Relaxed structures from a DFT study of the reaction O-W(NtBu)2(NMe2)* + H2O → O-W(NtBu)2(OH)* + HNMe2 (co-reactant's ligand exchange; following O-H* + W(NtBu)2(NMe2)2 → O-W(NtBu)2(NMe2)* + HNMe2; the grafted W is bonded to one O and one OH of the surface) on amorphous InGaZnO4 with 6.9 OH per nm²

They can include metastable forms and reference structures, such as a clean host or a free molecule. Learned potentials proposed many of the starting structures, and made any amorphous part.

A slab (C10Ga12H39In12N3O56WZn12), relaxed in r2SCAN+rVV10 with the first 49 atoms held:
145
Lattice="10.829 0 0 0.3179 10.7511 0 0 0 30" pbc="T T F"
H 6.159 1.301 6.038
H 9.985 6.903 6
O 6.706 1.677 6.732
H 1.832 8.44 6.737
O 10.09 6.826 6.95
O 8.868 9.608 7.05
H 6.772 5.285 7.134
O 2.513 8.651 7.381
H 3.297 10.146 7.561
Zn 3.717 7.121 7.902
Zn 6.086 3.032 8.03
O 6.423 4.947 7.963
O 2.601 5.678 8.016
In 7.698 0.346 8.124
Zn 0.766 6.134 8.088
Ga 9.493 8.29 8.071
O 3.888 10.652 8.162
O 5.386 7.717 8.442
O 4.489 2.702 9.114
O 0.259 7.92 9.051
O 1.716 3.176 9.243
Zn 1.709 9.127 9.236
Ga 4.83 9.322 9.173
O 7.258 2.042 9.269
In 2.622 1.39 9.402
H 9.552 5.044 9.396
O 10.501 5.272 9.447
O 8.415 7.617 9.45
O 6.345 10.305 9.376
In 3.377 4.463 9.578
In 6.727 6.307 9.645
O 9.246 10.39 9.787
O 0.994 0.127 9.881
O 3.435 8.628 10.243
In 5.629 1.426 10.6
O 8.09 4.944 10.619
O 4.987 5.459 10.582
Ga 10.218 0.599 10.681
O 9.913 2.411 10.734
Zn 8.079 2.971 10.749
In 10.23 7.105 10.838
In 7.68 9.351 10.783
In 0.573 3.853 10.89
O 3.678 0.929 11.12
O 2.184 5.177 11.183
Zn 4.381 7.154 11.381
O 6.286 7.765 11.385
O 6.467 2.804 11.964
Zn 2.419 8.978 11.968
O 0.568 8.508 11.878
O 6.588 0.074 11.97
O 1.534 2.367 12.128
O 10.393 5.533 12.209
Zn 5.647 4.562 12.316
Ga 8.673 4.964 12.436
O 8.779 8.316 12.433
O 9.958 0.348 12.521
Ga 2.9 1.195 12.862
O 3.306 7.311 12.906
Ga 7.142 7.524 13.05
Ga 10.287 9.342 13.086
O 7.175 5.703 13.212
O 8.905 3.319 13.25
In 2.291 5.421 13.287
O 3.073 10.098 13.327
In 10.746 2.183 13.464
In 6.569 1.277 13.588
O 4.246 4.593 13.711
O 4.476 1.645 13.822
Zn 4.132 8.606 14.131
O 6.038 8.419 14.207
O 1.627 1.322 14.449
O 0.945 4.06 14.548
Ga 4.72 3.204 14.791
O 1.32 6.557 14.83
O 10.855 9.631 14.814
O 7.484 0.03 15.013
O 6.597 2.918 15.03
Ga 8.394 3.371 15.064
Zn 1.927 10.271 15.15
H 1.852 7.263 15.254
O 9.741 2.108 15.457
O 8.498 7.941 15.495
Ga 7.14 9.159 15.505
H 6.071 6.649 15.582
Zn 9.264 0.301 15.744
O 9.056 4.915 15.747
O 2.937 8.651 15.709
Ga 0.166 5.34 15.794
In 1.543 2.563 16.083
Zn 10.339 8.406 16.221
O 3.674 2.946 16.311
O 6.435 6.43 16.449
H 3.351 8.579 16.577
Ga 8.394 6.429 16.676
H 4.025 2.134 16.77
H 3.375 5.597 16.833
O 1.501 0.635 17.029
O 10.361 6.691 16.954
O 6.154 9.16 17.05
O 0.894 4.193 17.215
H 5.063 10.626 17.317
H 4.956 5.01 17.381
O 10.057 10.055 17.357
H 0.711 0.354 17.517
H 3.247 0.373 17.485
O 4.185 0.642 17.552
C 4.048 5.509 17.697
H 0.306 4.103 17.972
H 9.401 9.964 18.055
N 4.338 6.825 18.254
H 2.274 7.206 18.332
W 6.092 7.7 18.259
H 3.535 4.89 18.441
N 7.714 6.7 18.517
H 10.21 5.551 18.782
C 3.166 7.333 18.959
H 8.884 4.377 19.057
H 3.276 8.388 19.197
H 6.104 0.469 19.315
H 10.03 7.857 19.363
C 9.437 5.223 19.476
C 8.486 6.399 19.741
N 5.943 8.649 19.723
H 2.99 6.778 19.89
H 4.063 10.547 19.899
C 9.316 7.615 20.155
H 7.798 10.526 20.205
C 6.438 0.093 20.282
H 8.665 8.475 20.318
H 9.904 4.902 20.41
H 6.993 5.064 20.551
C 5.868 9.674 20.732
C 7.527 5.967 20.856
C 4.417 10.159 20.855
H 6.381 0.904 21.011
H 6.796 6.741 21.07
H 9.873 7.421 21.076
H 3.767 9.349 21.187
H 4.048 0.212 21.592
H 8.083 5.748 21.771
H 7.37 8.811 22.059
C 6.333 9.144 22.093
H 5.71 8.308 22.414
H 6.251 9.938 22.837

A slab (C10Ga12H39In12N3O56WZn12), relaxed in r2SCAN+rVV10 with the first 49 atoms held:
145
Lattice="10.829 0 0 0.3179 10.7511 0 0 0 30" pbc="T T F"
H 6.159 1.301 6.038
H 9.985 6.903 6
O 6.706 1.677 6.732
H 1.832 8.44 6.737
O 10.09 6.826 6.95
O 8.868 9.608 7.05
H 6.772 5.285 7.134
O 2.513 8.651 7.381
H 3.297 10.146 7.561
Zn 3.717 7.121 7.902
Zn 6.086 3.032 8.03
O 6.423 4.947 7.963
O 2.601 5.678 8.016
In 7.698 0.346 8.124
Zn 0.766 6.134 8.088
Ga 9.493 8.29 8.071
O 3.888 10.652 8.162
O 5.386 7.717 8.442
O 4.489 2.702 9.114
O 0.259 7.92 9.051
O 1.716 3.176 9.243
Zn 1.709 9.127 9.236
Ga 4.83 9.322 9.173
O 7.258 2.042 9.269
In 2.622 1.39 9.402
H 9.552 5.044 9.396
O 10.501 5.272 9.447
O 8.415 7.617 9.45
O 6.345 10.305 9.376
In 3.377 4.463 9.578
In 6.727 6.307 9.645
O 9.246 10.39 9.787
O 0.994 0.127 9.881
O 3.435 8.628 10.243
In 5.629 1.426 10.6
O 8.09 4.944 10.619
O 4.987 5.459 10.582
Ga 10.218 0.599 10.681
O 9.913 2.411 10.734
Zn 8.079 2.971 10.749
In 10.23 7.105 10.838
In 7.68 9.351 10.783
In 0.573 3.853 10.89
O 3.678 0.929 11.12
O 2.184 5.177 11.183
Zn 4.381 7.154 11.381
O 6.286 7.765 11.385
O 6.467 2.804 11.964
Zn 2.419 8.978 11.968
O 0.567 8.51 11.876
O 6.587 0.072 11.972
O 1.533 2.367 12.127
O 10.394 5.535 12.209
Zn 5.651 4.562 12.312
Ga 8.673 4.968 12.435
O 8.776 8.317 12.437
O 9.953 0.348 12.52
Ga 2.898 1.193 12.859
O 3.306 7.311 12.905
Ga 7.138 7.528 13.055
Ga 10.287 9.343 13.084
O 7.176 5.707 13.214
O 8.907 3.325 13.25
In 2.291 5.421 13.285
O 3.077 10.096 13.327
In 10.744 2.183 13.463
In 6.567 1.27 13.593
O 4.249 4.601 13.707
O 4.476 1.649 13.809
Zn 4.133 8.604 14.132
O 6.038 8.41 14.227
O 1.622 1.316 14.443
O 0.947 4.055 14.546
Ga 4.72 3.206 14.778
O 1.315 6.555 14.824
O 10.854 9.629 14.811
O 7.468 0.023 15.031
O 6.597 2.918 15.024
Ga 8.394 3.373 15.064
H 1.851 7.258 15.25
Zn 1.929 10.269 15.152
O 9.734 2.101 15.452
O 8.501 7.942 15.516
Ga 7.134 9.15 15.534
H 6.079 6.611 15.603
Zn 9.258 0.294 15.741
O 2.933 8.643 15.708
O 9.061 4.912 15.757
Ga 0.17 5.332 15.793
In 1.552 2.553 16.079
Zn 10.35 8.402 16.218
O 3.676 2.931 16.292
O 6.455 6.41 16.469
H 3.348 8.576 16.574
H 4.031 2.1 16.717
H 3.391 5.563 16.732
Ga 8.409 6.429 16.692
O 1.502 0.628 17.028
O 10.374 6.687 16.956
O 6.169 9.142 17.098
O 0.907 4.185 17.211
H 4.979 4.98 17.271
H 5.11 10.597 17.29
O 4.217 0.626 17.421
O 10.076 10.055 17.353
H 0.701 0.349 17.501
H 3.286 0.334 17.451
C 4.062 5.457 17.595
H 0.334 4.094 17.979
H 9.434 9.957 18.062
N 4.331 6.755 18.198
H 2.27 7.167 18.21
H 3.553 4.807 18.315
W 6.077 7.658 18.277
N 7.728 6.709 18.542
H 10.152 5.46 18.714
C 3.133 7.214 18.889
H 8.805 4.356 19.141
H 10.139 7.788 19.226
H 3.244 8.239 19.238
C 9.42 5.196 19.477
C 8.543 6.427 19.743
H 2.897 6.568 19.746
H 4.846 0.36 19.835
N 5.814 8.512 19.781
C 9.448 7.623 20.055
H 3.703 10.17 20.111
H 8.845 8.519 20.205
H 9.945 4.901 20.389
C 4.646 10.487 20.56
H 6.995 5.254 20.693
C 7.643 6.099 20.934
H 7.368 10.382 20.882
H 10.033 7.446 20.962
C 5.502 9.279 20.959
H 7.015 6.945 21.194
H 4.099 0.332 21.446
H 3.791 8.068 21.537
C 6.8 9.787 21.6
H 8.251 5.834 21.803
H 7.425 8.963 21.943
C 4.733 8.41 21.965
H 5.314 7.536 22.261
H 6.56 10.418 22.457
H 4.512 8.996 22.859

A slab (C10Ga12H39In12N3O56WZn12), relaxed in r2SCAN+rVV10 with the first 49 atoms held:
145
Lattice="10.829 0 0 0.3179 10.7511 0 0 0 30" pbc="T T F"
H 6.159 1.301 6.038
H 9.985 6.903 6
O 6.706 1.677 6.732
H 1.832 8.44 6.737
O 10.09 6.826 6.95
O 8.868 9.608 7.05
H 6.772 5.285 7.134
O 2.513 8.651 7.381
H 3.297 10.146 7.561
Zn 3.717 7.121 7.902
Zn 6.086 3.032 8.03
O 6.423 4.947 7.963
O 2.601 5.678 8.016
In 7.698 0.346 8.124
Zn 0.766 6.134 8.088
Ga 9.493 8.29 8.071
O 3.888 10.652 8.162
O 5.386 7.717 8.442
O 4.489 2.702 9.114
O 0.259 7.92 9.051
O 1.716 3.176 9.243
Zn 1.709 9.127 9.236
Ga 4.83 9.322 9.173
O 7.258 2.042 9.269
In 2.622 1.39 9.402
H 9.552 5.044 9.396
O 10.501 5.272 9.447
O 8.415 7.617 9.45
O 6.345 10.305 9.376
In 3.377 4.463 9.578
In 6.727 6.307 9.645
O 9.246 10.39 9.787
O 0.994 0.127 9.881
O 3.435 8.628 10.243
In 5.629 1.426 10.6
O 8.09 4.944 10.619
O 4.987 5.459 10.582
Ga 10.218 0.599 10.681
O 9.913 2.411 10.734
Zn 8.079 2.971 10.749
In 10.23 7.105 10.838
In 7.68 9.351 10.783
In 0.573 3.853 10.89
O 3.678 0.929 11.12
O 2.184 5.177 11.183
Zn 4.381 7.154 11.381
O 6.286 7.765 11.385
O 6.467 2.804 11.964
Zn 2.419 8.978 11.968
O 0.57 8.503 11.88
O 6.589 0.073 11.97
O 1.532 2.366 12.125
O 10.393 5.533 12.211
Zn 5.648 4.566 12.307
Ga 8.675 4.962 12.436
O 8.779 8.318 12.432
O 9.959 0.348 12.522
Ga 2.896 1.191 12.863
O 3.308 7.31 12.908
Ga 7.144 7.519 13.048
Ga 10.294 9.342 13.088
O 7.175 5.698 13.211
O 8.898 3.314 13.25
In 2.287 5.426 13.288
O 3.073 10.098 13.325
In 10.753 2.184 13.472
In 6.572 1.28 13.579
O 4.249 4.599 13.702
O 4.48 1.651 13.814
Zn 4.125 8.612 14.137
O 6.037 8.418 14.199
O 1.64 1.327 14.447
O 0.945 4.056 14.553
Ga 4.707 3.21 14.778
O 1.327 6.556 14.841
O 10.852 9.634 14.82
O 7.459 0.054 15.046
O 6.593 2.892 15.073
Ga 8.396 3.37 15.063
Zn 1.93 10.288 15.193
H 1.862 7.256 15.272
O 9.732 2.103 15.455
O 8.506 7.928 15.469
Ga 7.151 9.149 15.489
H 6.068 6.679 15.586
Zn 9.271 0.294 15.748
O 9.054 4.913 15.745
O 2.941 8.661 15.721
Ga 0.172 5.335 15.8
In 1.548 2.547 16.103
Zn 10.342 8.399 16.221
O 3.67 2.969 16.309
O 6.434 6.452 16.451
H 6.136 1.446 16.633
H 3.369 8.666 16.584
Ga 8.397 6.428 16.671
H 4.137 2.243 16.795
H 3.344 5.64 16.927
O 1.461 0.641 17.015
O 10.358 6.686 16.956
O 6.182 9.173 17.042
H 5.466 0.193 17.232
O 0.908 4.197 17.215
O 5.441 1.172 17.252
H 4.956 5.055 17.377
O 10.006 10.033 17.362
H 0.68 0.383 17.525
C 4.062 5.539 17.75
H 0.345 4.121 17.992
H 9.331 9.935 18.04
N 4.372 6.845 18.32
W 6.121 7.723 18.266
H 2.322 7.288 18.429
H 3.594 4.9 18.508
N 7.725 6.696 18.516
H 10.168 5.479 18.761
H 8.818 4.329 19.009
C 3.219 7.346 19.059
H 6.556 0.451 19.326
H 10.039 7.795 19.417
H 3.365 8.379 19.361
C 9.39 5.15 19.45
H 4.054 0.02 19.606
C 8.473 6.344 19.741
N 6.014 8.702 19.712
H 3.028 6.735 19.952
C 9.332 7.521 20.204
C 6.735 0.045 20.322
H 9.852 4.795 20.375
H 8.698 8.379 20.427
H 8.046 10.345 20.357
H 6.901 5.064 20.492
C 4.596 10.441 20.622
C 5.973 9.763 20.683
C 7.487 5.92 20.834
H 6.71 0.869 21.039
H 3.813 9.76 20.958
H 6.801 6.728 21.082
H 9.896 7.266 21.105
H 4.272 0.564 21.276
H 8.027 5.631 21.739
C 6.214 9.213 22.092
H 7.207 8.77 22.174
H 5.473 8.452 22.339
H 6.138 10.022 22.822

A slab (C10Ga12H39In12N3O56WZn12), relaxed in r2SCAN+rVV10 with the first 49 atoms held:
145
Lattice="10.829 0 0 0.3179 10.7511 0 0 0 30" pbc="T T F"
H 6.159 1.301 6.038
H 9.985 6.903 6
O 6.706 1.677 6.732
H 1.832 8.44 6.737
O 10.09 6.826 6.95
O 8.868 9.608 7.05
H 6.772 5.285 7.134
O 2.513 8.651 7.381
H 3.297 10.146 7.561
Zn 3.717 7.121 7.902
Zn 6.086 3.032 8.03
O 6.423 4.947 7.963
O 2.601 5.678 8.016
In 7.698 0.346 8.124
Zn 0.766 6.134 8.088
Ga 9.493 8.29 8.071
O 3.888 10.652 8.162
O 5.386 7.717 8.442
O 4.489 2.702 9.114
O 0.259 7.92 9.051
O 1.716 3.176 9.243
Zn 1.709 9.127 9.236
Ga 4.83 9.322 9.173
O 7.258 2.042 9.269
In 2.622 1.39 9.402
H 9.552 5.044 9.396
O 10.501 5.272 9.447
O 8.415 7.617 9.45
O 6.345 10.305 9.376
In 3.377 4.463 9.578
In 6.727 6.307 9.645
O 9.246 10.39 9.787
O 0.994 0.127 9.881
O 3.435 8.628 10.243
In 5.629 1.426 10.6
O 8.09 4.944 10.619
O 4.987 5.459 10.582
Ga 10.218 0.599 10.681
O 9.913 2.411 10.734
Zn 8.079 2.971 10.749
In 10.23 7.105 10.838
In 7.68 9.351 10.783
In 0.573 3.853 10.89
O 3.678 0.929 11.12
O 2.184 5.177 11.183
Zn 4.381 7.154 11.381
O 6.286 7.765 11.385
O 6.467 2.804 11.964
Zn 2.419 8.978 11.968
O 0.57 8.503 11.88
O 6.589 0.073 11.969
O 1.532 2.367 12.127
O 10.393 5.532 12.211
Zn 5.648 4.566 12.307
Ga 8.674 4.962 12.436
O 8.78 8.318 12.432
O 9.959 0.348 12.522
Ga 2.896 1.191 12.863
O 3.307 7.31 12.907
Ga 7.145 7.519 13.048
Ga 10.294 9.343 13.088
O 7.174 5.698 13.212
O 8.897 3.314 13.251
In 2.287 5.425 13.289
O 3.073 10.099 13.324
In 10.753 2.184 13.473
In 6.572 1.28 13.579
O 4.249 4.599 13.704
O 4.48 1.651 13.813
Zn 4.125 8.612 14.135
O 6.036 8.419 14.197
O 1.639 1.327 14.449
O 0.944 4.056 14.554
Ga 4.706 3.208 14.779
O 1.329 6.555 14.842
O 10.851 9.635 14.82
O 7.461 0.054 15.044
O 6.591 2.892 15.075
Ga 8.395 3.37 15.064
Zn 1.929 10.289 15.195
H 1.863 7.258 15.27
O 9.732 2.104 15.457
O 8.505 7.93 15.467
Ga 7.15 9.15 15.486
H 6.071 6.668 15.578
Zn 9.27 0.296 15.748
O 9.053 4.913 15.746
O 2.937 8.66 15.717
Ga 0.17 5.336 15.8
In 1.544 2.548 16.105
Zn 10.34 8.401 16.22
O 3.668 2.963 16.309
O 6.435 6.447 16.445
H 6.136 1.457 16.644
H 3.365 8.658 16.58
Ga 8.395 6.431 16.669
H 4.134 2.238 16.796
H 3.341 5.602 16.921
O 1.46 0.642 17.017
O 10.356 6.688 16.955
O 6.179 9.175 17.039
H 5.473 0.197 17.236
O 0.904 4.199 17.218
O 5.444 1.176 17.263
H 4.964 5.045 17.369
O 10.001 10.033 17.362
H 0.68 0.385 17.531
C 4.066 5.522 17.74
H 0.336 4.123 17.99
H 9.32 9.933 18.035
N 4.361 6.84 18.288
W 6.109 7.722 18.258
H 2.299 7.222 18.375
H 3.61 4.887 18.51
N 7.717 6.704 18.514
H 10.185 5.523 18.781
H 8.846 4.353 18.997
C 3.194 7.353 18.997
H 3.304 8.41 19.224
H 6.481 0.473 19.396
H 10.002 7.837 19.444
C 9.4 5.178 19.455
H 4.31 10.746 19.613
C 8.46 6.355 19.743
N 5.977 8.692 19.707
H 3.024 6.803 19.933
C 9.293 7.544 20.222
C 6.652 0.039 20.382
H 9.851 4.821 20.384
H 8.641 8.388 20.446
H 7.97 10.354 20.415
H 6.907 5.039 20.473
C 4.516 10.391 20.624
C 5.902 9.733 20.698
C 7.47 5.908 20.824
H 3.737 9.689 20.922
H 6.606 0.839 21.124
H 6.765 6.7 21.063
H 9.853 7.292 21.126
H 4.164 0.495 21.303
H 8.004 5.628 21.735
C 6.124 9.155 22.099
H 7.121 8.724 22.191
H 5.389 8.377 22.314
H 6.021 9.945 22.845

A slab (C8Ga12H32In12N2O56WZn12), relaxed in r2SCAN+rVV10 with the first 49 atoms held:
135
Lattice="10.829 0 0 0.3179 10.7511 0 0 0 30" pbc="T T F"
H 6.159 1.301 6.038
H 9.985 6.903 6
O 6.706 1.677 6.732
H 1.832 8.44 6.737
O 10.09 6.826 6.95
O 8.868 9.608 7.05
H 6.772 5.285 7.134
O 2.513 8.651 7.381
H 3.297 10.146 7.561
Zn 3.717 7.121 7.902
Zn 6.086 3.032 8.03
O 6.423 4.947 7.963
O 2.601 5.678 8.016
In 7.698 0.346 8.124
Zn 0.766 6.134 8.088
Ga 9.493 8.29 8.071
O 3.888 10.652 8.162
O 5.386 7.717 8.442
O 4.489 2.702 9.114
O 0.259 7.92 9.051
O 1.716 3.176 9.243
Zn 1.709 9.127 9.236
Ga 4.83 9.322 9.173
O 7.258 2.042 9.269
In 2.622 1.39 9.402
H 9.552 5.044 9.396
O 10.501 5.272 9.447
O 8.415 7.617 9.45
O 6.345 10.305 9.376
In 3.377 4.463 9.578
In 6.727 6.307 9.645
O 9.246 10.39 9.787
O 0.994 0.127 9.881
O 3.435 8.628 10.243
In 5.629 1.426 10.6
O 8.09 4.944 10.619
O 4.987 5.459 10.582
Ga 10.218 0.599 10.681
O 9.913 2.411 10.734
Zn 8.079 2.971 10.749
In 10.23 7.105 10.838
In 7.68 9.351 10.783
In 0.573 3.853 10.89
O 3.678 0.929 11.12
O 2.184 5.177 11.183
Zn 4.381 7.154 11.381
O 6.286 7.765 11.385
O 6.467 2.804 11.964
Zn 2.419 8.978 11.968
O 0.57 8.501 11.878
O 6.598 0.077 11.98
O 1.527 2.367 12.136
O 10.401 5.549 12.215
Zn 5.667 4.556 12.27
Ga 8.682 4.978 12.432
O 8.777 8.323 12.443
O 9.972 0.343 12.524
Ga 2.884 1.196 12.864
O 3.292 7.315 12.904
Ga 7.134 7.541 13.044
Ga 10.299 9.339 13.085
O 8.93 3.332 13.218
O 7.184 5.719 13.219
In 2.3 5.427 13.296
O 3.034 10.113 13.324
In 10.753 2.174 13.488
In 6.505 1.21 13.635
O 4.283 4.632 13.658
O 4.434 1.665 13.873
O 5.992 8.471 14.118
Zn 4.077 8.614 14.147
O 1.65 1.348 14.473
O 0.958 4.06 14.566
Ga 4.755 3.255 14.758
O 10.797 9.61 14.837
O 1.338 6.563 14.877
O 6.605 2.898 14.987
Ga 8.393 3.339 15.016
H 6.181 5.982 15.163
Zn 1.866 10.313 15.205
O 7.614 10.732 15.187
H 1.869 7.249 15.328
O 9.665 2.028 15.404
O 8.394 7.907 15.565
Ga 6.982 9.064 15.557
O 9.111 4.845 15.725
Zn 9.145 0.251 15.757
Ga 0.187 5.333 15.813
O 2.927 8.731 15.757
In 1.654 2.597 16.103
O 6.456 5.963 16.088
Zn 10.261 8.383 16.242
O 3.705 3.25 16.289
Ga 8.354 6.321 16.606
H 3.453 8.891 16.55
H 3.831 4.128 16.727
O 5.798 8.628 16.914
O 1.476 0.71 17.038
O 10.285 6.657 16.974
O 1.007 4.261 17.245
O 4.198 5.732 17.246
O 10.003 10.034 17.368
H 0.663 0.496 17.518
H 3.401 5.88 17.767
W 5.646 6.987 17.768
H 0.442 4.177 18.019
H 9.372 9.946 18.088
N 7.38 6.46 18.349
H 2.19 7.698 18.409
H 9.83 5.431 18.812
H 3.465 9.863 18.834
H 9.606 7.853 19.049
N 4.741 7.523 19.167
H 8.571 4.306 19.403
C 2.35 7.434 19.459
C 9.095 5.245 19.598
H 2.332 6.345 19.56
C 8.1 6.412 19.637
C 8.861 7.728 19.837
H 8.159 8.566 19.817
C 3.643 9.548 19.865
H 1.508 7.833 20.029
C 3.669 8.02 19.986
H 4.594 9.97 20.192
H 2.844 9.96 20.486
H 9.619 5.162 20.553
H 6.545 5.293 20.649
C 7.139 6.197 20.801
H 9.377 7.734 20.8
H 6.46 7.039 20.901
C 3.867 7.607 21.447
H 3.959 6.523 21.532
H 7.703 6.091 21.731
H 4.763 8.066 21.865
H 3.01 7.933 22.04

A slab (C8Ga12H32In12N2O56WZn12), relaxed in r2SCAN+rVV10 with the first 49 atoms held:
135
Lattice="10.829 0 0 0.3179 10.7511 0 0 0 30" pbc="T T F"
H 6.159 1.301 6.038
H 9.985 6.903 6
O 6.706 1.677 6.732
H 1.832 8.44 6.737
O 10.09 6.826 6.95
O 8.868 9.608 7.05
H 6.772 5.285 7.134
O 2.513 8.651 7.381
H 3.297 10.146 7.561
Zn 3.717 7.121 7.902
Zn 6.086 3.032 8.03
O 6.423 4.947 7.963
O 2.601 5.678 8.016
In 7.698 0.346 8.124
Zn 0.766 6.134 8.088
Ga 9.493 8.29 8.071
O 3.888 10.652 8.162
O 5.386 7.717 8.442
O 4.489 2.702 9.114
O 0.259 7.92 9.051
O 1.716 3.176 9.243
Zn 1.709 9.127 9.236
Ga 4.83 9.322 9.173
O 7.258 2.042 9.269
In 2.622 1.39 9.402
H 9.552 5.044 9.396
O 10.501 5.272 9.447
O 8.415 7.617 9.45
O 6.345 10.305 9.376
In 3.377 4.463 9.578
In 6.727 6.307 9.645
O 9.246 10.39 9.787
O 0.994 0.127 9.881
O 3.435 8.628 10.243
In 5.629 1.426 10.6
O 8.09 4.944 10.619
O 4.987 5.459 10.582
Ga 10.218 0.599 10.681
O 9.913 2.411 10.734
Zn 8.079 2.971 10.749
In 10.23 7.105 10.838
In 7.68 9.351 10.783
In 0.573 3.853 10.89
O 3.678 0.929 11.12
O 2.184 5.177 11.183
Zn 4.381 7.154 11.381
O 6.286 7.765 11.385
O 6.467 2.804 11.964
Zn 2.419 8.978 11.968
O 0.568 8.502 11.878
O 6.595 0.076 11.98
O 1.526 2.366 12.136
O 10.402 5.548 12.214
Zn 5.667 4.557 12.269
Ga 8.682 4.978 12.432
O 8.775 8.324 12.443
O 9.972 0.343 12.524
Ga 2.884 1.197 12.864
O 3.291 7.316 12.902
Ga 7.132 7.542 13.045
Ga 10.297 9.339 13.086
O 8.929 3.33 13.214
O 7.183 5.719 13.215
In 2.3 5.428 13.293
O 3.034 10.113 13.323
In 10.753 2.175 13.49
In 6.501 1.208 13.635
O 4.283 4.634 13.656
O 4.431 1.667 13.875
O 5.99 8.467 14.125
Zn 4.075 8.615 14.15
O 1.649 1.347 14.475
O 0.958 4.056 14.565
Ga 4.755 3.258 14.758
O 10.791 9.61 14.838
O 1.329 6.563 14.866
O 6.603 2.896 14.987
Ga 8.391 3.337 15.012
H 6.156 6.001 15.166
Zn 1.861 10.314 15.205
O 7.613 10.729 15.184
H 1.857 7.254 15.314
O 9.662 2.027 15.403
O 8.392 7.901 15.56
Ga 6.983 9.062 15.561
O 9.111 4.846 15.713
O 2.907 8.721 15.744
Zn 9.143 0.25 15.757
Ga 0.187 5.332 15.807
In 1.656 2.598 16.104
O 6.444 5.961 16.086
Zn 10.258 8.382 16.245
O 3.705 3.256 16.289
Ga 8.354 6.314 16.599
H 3.394 8.852 16.565
H 3.827 4.134 16.727
O 5.814 8.631 16.933
O 1.47 0.712 17.04
O 10.286 6.654 16.97
O 1.006 4.264 17.243
O 4.189 5.741 17.261
O 9.992 10.031 17.371
H 0.657 0.502 17.521
H 3.397 5.88 17.792
W 5.656 6.984 17.774
H 0.437 4.177 18.014
H 9.355 9.943 18.086
N 7.384 6.426 18.34
H 2.188 7.756 18.668
H 9.847 5.417 18.78
H 2.924 9.366 18.825
H 9.571 7.824 19.113
N 4.794 7.493 19.208
H 8.594 4.246 19.287
C 2.608 8.477 19.376
C 9.104 5.177 19.543
C 8.094 6.329 19.631
C 8.834 7.643 19.899
H 8.12 8.471 19.93
H 1.811 8.768 20.064
C 3.786 7.87 20.158
H 2.908 5.885 20.258
H 9.615 5.045 20.5
H 4.724 9.783 20.545
H 6.546 5.134 20.565
C 7.128 6.035 20.776
C 3.319 6.636 20.937
H 6.438 6.861 20.926
H 9.359 7.605 20.858
C 4.363 8.923 21.111
H 4.151 6.186 21.481
H 7.69 5.878 21.699
H 2.542 6.912 21.652
H 5.191 8.514 21.69
H 3.591 9.26 21.805
